Relaxed crystal structures

V7CH3Se14 (P3), relaxed in r2SCAN+rVV10:
{"group": "P3", "cell": {"a": 9.144, "c": 6.99}, "sites": [["V", "1a", 0, 0, 0.25], ["V", "3d", 0.0993, 0.3977, 0.228], ["V", "3d", 0.4513, 0.2965, 0.2477], ["Se", "1b", "1/3", "2/3", 0.3905], ["Se", "3d", 0.474, 0.0984, 0.475], ["Se", "3d", 0.7551, 0.9471, 0.4474], ["Se", "1c", "2/3", "1/3", 0.0105], ["Se", "3d", 0.8216, 0.7581, 0.0122], ["Se", "3d", 0.0947, 0.6258, 0.0404], ["C", "1b", "1/3", "2/3", 0.6669], ["H", "3d", 0.2991, 0.7588, 0.7138]]}

LiV7(NH3)Se14 (P1), relaxed in r2SCAN+rVV10:
{"group": "P1", "cell": {"a": 8.895, "b": 9.084, "c": 15.765, "alpha": 90.12, "beta": 91.78, "gamma": 101.27}, "sites": [["Li", "1a", 0, 0, 0], ["Li", "1a", 0.0061, 0.479, 0.5202], ["V", "1a", 0.6314, 0.872, 0.2162], ["V", "1a", 0.6379, 0.0033, 0.7687], ["V", "1a", 0.6382, 0.5559, 0.061], ["V", "1a", 0.6398, 0.3506, 0.7265], ["V", "1a", 0.6399, 0.4873, 0.2892], ["V", "1a", 0.6414, 0.4239, 0.4859], ["V", "1a", 0.6409, 0.629, 0.857], ["V", "1a", 0.6418, 0.2996, 0.9238], ["V", "1a", 0.6415, 0.8979, 0.0039], ["V", "1a", 0.6434, 0.1447, 0.3588], ["V", "1a", 0.6432, 0.7258, 0.6524], ["V", "1a", 0.6465, 0.7655, 0.4191], ["V", "1a", 0.6478, 0.2245, 0.151], ["V", "1a", 0.6487, 0.0414, 0.5631], ["N", "1a", 0.1419, 0.3333, 0.504], ["N", "1a", 0.1432, 0.8617, 0.9852], ["H", "1a", 0.0824, 0.2302, 0.5198], ["H", "1a", 0.0857, 0.7692, 0.9532], ["H", "1a", 0.1778, 0.3223, 0.4442], ["H", "1a", 0.1847, 0.8232, 0.0399], ["H", "1a", 0.2371, 0.9029, 0.9506], ["H", "1a", 0.2389, 0.3521, 0.542], ["Se", "1a", 0.4518, 0.3873, 0.8294], ["Se", "1a", 0.4565, 0.5301, 0.3974], ["Se", "1a", 0.4573, 0.6676, 0.9714], ["Se", "1a", 0.4611, 0.2478, 0.259], ["Se", "1a", 0.4625, 0.7507, 0.7593], ["Se", "1a", 0.464, 0.1069, 0.6802], ["Se", "1a", 0.4651, 0.3134, 0.0431], ["Se", "1a", 0.4654, 0.8918, 0.3314], ["Se", "1a", 0.4688, 0.8096, 0.5419], ["Se", "1a", 0.4686, 0.9677, 0.1141], ["Se", "1a", 0.4701, 0.1716, 0.473], ["Se", "1a", 0.4832, 0.61, 0.185], ["Se", "1a", 0.4873, 0.4691, 0.6151], ["Se", "1a", 0.489, 0.0358, 0.8987], ["Se", "1a", 0.7932, 0.3052, 0.598], ["Se", "1a", 0.8002, 0.1677, 0.0262], ["Se", "1a", 0.8024, 0.886, 0.8784], ["Se", "1a", 0.8113, 0.6687, 0.5287], ["Se", "1a", 0.8151, 0.8083, 0.101], ["Se", "1a", 0.8168, 0.7419, 0.3076], ["Se", "1a", 0.8176, 0.599, 0.7413], ["Se", "1a", 0.819, 0.462, 0.1687], ["Se", "1a", 0.8203, 0.0204, 0.4505], ["Se", "1a", 0.8211, 0.1023, 0.2413], ["Se", "1a", 0.8208, 0.2429, 0.8121], ["Se", "1a", 0.8277, 0.5313, 0.9536], ["Se", "1a", 0.829, 0.3878, 0.381], ["Se", "1a", 0.8316, 0.9616, 0.6679]]}

V14SiCH3Se28 (P3), relaxed in r2SCAN+rVV10:
{"group": "P3", "cell": {"a": 9.201, "c": 14.399}, "sites": [["V", "1a", 0, 0, 0.115], ["V", "3d", 0.112, 0.4201, 0.1103], ["V", "3d", 0.4509, 0.2903, 0.1156], ["Se", "1b", "1/3", "2/3", 0.2054], ["Se", "3d", 0.478, 0.0985, 0.225], ["Se", "3d", 0.7566, 0.9507, 0.2138], ["Se", "1c", "2/3", "1/3", 0.001], ["Se", "3d", 0.8113, 0.755, 0.0078], ["Se", "3d", 0.095, 0.6292, 0.0145], ["V", "1a", 0, 0, 0.3232], ["V", "3d", 0.1103, 0.4257, 0.5183], ["V", "3d", 0.4482, 0.2914, 0.5235], ["Se", "1b", "1/3", "2/3", 0.6142], ["Se", "3d", 0.4777, 0.1006, 0.6343], ["Se", "3d", 0.7348, 0.9415, 0.629], ["Se", "1c", "2/3", "1/3", 0.4122], ["Se", "3d", 0.8108, 0.7585, 0.4231], ["Se", "3d", 0.0984, 0.6326, 0.4222], ["Si", "1a", 0, 0, 0.6663], ["C", "1a", 0, 0, 0.795], ["H", "3d", 0.9744, 0.0965, 0.8211]]}

Ti14SnV8CH3Se42 (R3), relaxed in r2SCAN+rVV10:
{"group": "R3", "cell": {"a": 9.391, "c": 61.875}, "sites": [["Ti", "3a", 0, 0, 0.025], ["Ti", "9b", 0.1383, 0.4336, 0.026], ["Ti", "9b", 0.4312, 0.2826, 0.0261], ["Se", "3a", 0, 0, 0.3841], ["Se", "9b", 0.4777, 0.0959, 0.051], ["Se", "9b", 0.761, 0.952, 0.0507], ["Se", "3a", 0, 0, 0.668], ["Se", "9b", 0.8078, 0.7607, 0.0012], ["Se", "9b", 0.0934, 0.6217, 0.002], ["V", "3a", 0, 0, 0.0754], ["Ti", "3a", 0, 0, 0.1248], ["Ti", "9b", 0.1438, 0.4346, 0.1243], ["Ti", "9b", 0.4348, 0.2915, 0.1246], ["Se", "3a", 0, 0, 0.4824], ["Se", "9b", 0.4736, 0.0939, 0.149], ["Se", "9b", 0.7598, 0.9515, 0.1494], ["Se", "3a", 0, 0, 0.7665], ["Se", "9b", 0.8079, 0.7595, 0.0995], ["Se", "9b", 0.0948, 0.6205, 0.0998], ["V", "3a", 0, 0, 0.1751], ["V", "9b", 0.111, 0.427, 0.2183], ["V", "9b", 0.4496, 0.2942, 0.2194], ["Se", "3a", 0, 0, 0.5732], ["Se", "9b", 0.4752, 0.1018, 0.2448], ["Se", "9b", 0.7135, 0.9357, 0.2444], ["Se", "3a", 0, 0, 0.8601], ["Se", "9b", 0.8125, 0.7599, 0.1973], ["Se", "9b", 0.0981, 0.6319, 0.1963], ["Sn", "3a", 0, 0, 0.2544], ["C", "3a", 0, 0, 0.2889], ["H", "9b", 0.976, 0.096, 0.2945]]}

Ti14V8SiCH3Se42 (R3), relaxed in r2SCAN+rVV10:
{"group": "R3", "cell": {"a": 9.365, "c": 60.35}, "sites": [["Ti", "3a", 0, 0, 0.025], ["Ti", "9b", 0.1384, 0.4335, 0.026], ["Ti", "9b", 0.4312, 0.2824, 0.0261], ["Se", "3a", 0, 0, 0.3848], ["Se", "9b", 0.4777, 0.0958, 0.0517], ["Se", "9b", 0.7609, 0.952, 0.0514], ["Se", "3a", 0, 0, 0.6673], ["Se", "9b", 0.8078, 0.7607, 0.0005], ["Se", "9b", 0.0929, 0.6215, 0.0014], ["V", "3a", 0, 0, 0.0768], ["Ti", "3a", 0, 0, 0.1275], ["Ti", "9b", 0.1439, 0.4345, 0.127], ["Ti", "9b", 0.4348, 0.2915, 0.1273], ["Se", "3a", 0, 0, 0.4858], ["Se", "9b", 0.4734, 0.094, 0.1523], ["Se", "9b", 0.7599, 0.9518, 0.1528], ["Se", "3a", 0, 0, 0.7685], ["Se", "9b", 0.8077, 0.7593, 0.1016], ["Se", "9b", 0.095, 0.6205, 0.1019], ["V", "3a", 0, 0, 0.1792], ["V", "9b", 0.1129, 0.4311, 0.2237], ["V", "9b", 0.4461, 0.2882, 0.2246], ["Se", "3a", 0, 0, 0.58], ["Se", "9b", 0.4797, 0.0996, 0.2508], ["Se", "9b", 0.7377, 0.9425, 0.2491], ["Se", "3a", 0, 0, 0.8648], ["Se", "9b", 0.8089, 0.7581, 0.2015], ["Se", "9b", 0.0976, 0.6322, 0.2009], ["Si", "3a", 0, 0, 0.2574], ["C", "3a", 0, 0, 0.2881], ["H", "9b", 0.9751, 0.0952, 0.2942]]}

Ti14V8SiCH3Se42 (P3), relaxed in r2SCAN+rVV10:
{"group": "P3", "cell": {"a": 9.367, "c": 19.339}, "sites": [["Ti", "1a", 0, 0, 0.078], ["Ti", "3d", 0.1388, 0.434, 0.0888], ["Ti", "3d", 0.4321, 0.2824, 0.0892], ["Se", "1b", "1/3", "2/3", 0.1686], ["Se", "3d", 0.4793, 0.0953, 0.1693], ["Se", "3d", 0.7636, 0.9525, 0.1661], ["Se", "1c", "2/3", "1/3", 0.0088], ["Se", "3d", 0.8048, 0.7573, 0.0071], ["Se", "3d", 0.0919, 0.621, 0.0121], ["Si", "1a", 0, 0, 0.2472], ["Ti", "1a", 0, 0, 0.4184], ["Ti", "3d", 0.1419, 0.4355, 0.413], ["Ti", "3d", 0.4345, 0.2893, 0.4141], ["Se", "1b", "1/3", "2/3", 0.4929], ["Se", "3d", 0.476, 0.095, 0.493], ["Se", "3d", 0.7569, 0.9498, 0.4942], ["Se", "1c", "2/3", "1/3", 0.3341], ["Se", "3d", 0.8098, 0.7617, 0.335], ["Se", "3d", 0.0946, 0.62, 0.3344], ["V", "1a", 0, 0, 0.5728], ["V", "1a", 0, 0, 0.7372], ["V", "3d", 0.105, 0.4078, 0.7214], ["V", "3d", 0.4501, 0.2994, 0.7282], ["Se", "1b", "1/3", "2/3", 0.7801], ["Se", "3d", 0.4733, 0.0985, 0.8086], ["Se", "3d", 0.7535, 0.9483, 0.7999], ["Se", "1c", "2/3", "1/3", 0.645], ["Se", "3d", 0.82, 0.7579, 0.6475], ["Se", "3d", 0.0985, 0.626, 0.653], ["C", "1b", "1/3", "2/3", 0.8799], ["H", "3d", 0.2981, 0.7555, 0.8966]]}
